Relaxed point defects in Nb2C (P-3m1)

Each is one defect in a periodic cell, named by the atoms that it adds and removes. Nearby atoms may have rearranged, and its site needn't be the most stable one. Unless it was free, the lattice is the bulk crystal's, which may come from another functional.

Ge in place of one C atom (C17GeNb36), relaxed in r2SCAN:
54
Lattice="-9.3998 0 0 4.6999 -8.1405 0 0 0 9.9658" pbc="T T T"
Ge -4.695 -8.137 0.002
C -1.545 -8.138 0.001
C 1.554 -8.138 0.001
C -6.27 -5.41 0.002
C -3.12 -5.41 0.001
C 0.005 -5.424 0.004
C -7.82 -2.726 0.003
C -1.571 -2.726 0.001
Nb -1.561 -6.329 1.244
Nb 1.571 -6.329 1.246
Nb -3.134 -3.612 1.249
Nb 0.004 -3.616 1.246
Nb -4.695 -0.909 1.249
Nb -6.255 -3.612 1.251
Nb -4.694 -6.164 1.362
Nb -7.686 -0.983 1.362
Nb -1.704 -0.984 1.361
Nb -3.127 -7.232 3.748
Nb 0.004 -7.245 3.717
Nb 3.135 -7.232 3.748
Nb -1.572 -4.515 3.718
Nb 1.581 -4.514 3.718
Nb 0.005 -1.809 3.748
Nb -4.696 -4.506 3.767
Nb -6.25 -1.814 3.767
Nb -3.141 -1.814 3.766
C 0.005 -5.424 4.947
C -4.695 -8.138 4.985
C -1.557 -8.138 4.984
C 1.566 -8.138 4.984
C -6.264 -5.42 4.985
C -3.126 -5.42 4.985
C -7.826 -2.715 4.985
C -4.695 -2.711 5.021
C -1.564 -2.715 4.984
Nb -4.695 -6.326 6.222
Nb -1.55 -6.322 6.203
Nb 1.559 -6.322 6.203
Nb 0.005 -3.63 6.203
Nb -7.826 -0.903 6.222
Nb -1.565 -0.903 6.221
Nb -6.271 -3.621 6.252
Nb -3.119 -3.621 6.251
Nb -4.695 -0.89 6.251
Nb -2.987 -7.151 8.607
Nb 2.996 -7.151 8.609
Nb 0.004 -1.971 8.609
Nb 0.005 -7.227 8.719
Nb -4.696 -4.519 8.723
Nb -1.557 -4.523 8.719
Nb 1.565 -4.523 8.72
Nb -6.262 -1.807 8.724
Nb -3.129 -1.807 8.722
C -4.695 -2.711 9.964
